Relaxed structures: HfNb3O6

In HfNb3O6, every Nb atom was replaced by V or Ta. Each began in the structure of HfNb3O6, and the atoms and the lattice relaxed within its symmetry.

HfNb3O6 (R-3), relaxed in r2SCAN (VASP):
{"group": "R-3", "cell": {"a": 8.138, "c": 14.54}, "sites": [["Hf", "6c", 0, 0, 0.225], ["Nb", "18f", 0.0211, 0.2104, 0.4227], ["O", "18f", 0.0225, 0.2039, 0.6728], ["O", "18f", 0.0827, 0.5046, 0.8306]]}

HfNb3O6 (R-3), relaxed in PBEsol (Quantum ESPRESSO):
{"group": "R-3", "cell": {"a": 8.101, "c": 14.466}, "sites": [["Hf", "6c", 0, 0, 0.2255], ["Nb", "18f", 0.0231, 0.2116, 0.4224], ["O", "18f", 0.0241, 0.2059, 0.6725], ["O", "18f", 0.0819, 0.5014, 0.8304]]}

HfV3O6 (R-3), relaxed in PBEsol (Quantum ESPRESSO):
{"group": "R-3", "cell": {"a": 7.721, "c": 13.606}, "sites": [["Hf", "6c", 0, 0, 0.2228], ["O", "18f", 0.0233, 0.2093, 0.6685], ["O", "18f", 0.0669, 0.4899, 0.8284], ["V", "18f", 0.0277, 0.205, 0.4234]]}

HfTa3O6 (R-3), relaxed in PBEsol (Quantum ESPRESSO):
{"group": "R-3", "cell": {"a": 8.095, "c": 14.487}, "sites": [["Hf", "6c", 0, 0, 0.2249], ["O", "18f", 0.024, 0.2073, 0.673], ["O", "18f", 0.0829, 0.5003, 0.8302], ["Ta", "18f", 0.0237, 0.2109, 0.4228]]}

HfV3O6 (R-3), held on the lattice of HfNb3O6, spin-polarized, relaxed in r2SCAN (VASP):
{"group": "R-3", "cell": {"a": 8.138, "c": 14.541}, "sites": [["Hf", "6c", 0, 0, 0.2292], ["O", "18f", 0.0133, 0.1955, 0.6662], ["O", "18f", 0.0708, 0.5123, 0.8346], ["V", "18f", 0.018, 0.2328, 0.4156]]}

HfV3O6 (R-3), held on the lattice of HfNb3O6, spin-polarized, relaxed in PBEsol (Quantum ESPRESSO):
{"group": "R-3", "cell": {"a": 8.101, "c": 14.466}, "sites": [["Hf", "6c", 0, 0, 0.2264], ["O", "18f", 0.0127, 0.1976, 0.6705], ["O", "18f", 0.0667, 0.5076, 0.8323], ["V", "18f", 0.019, 0.229, 0.4162]]}
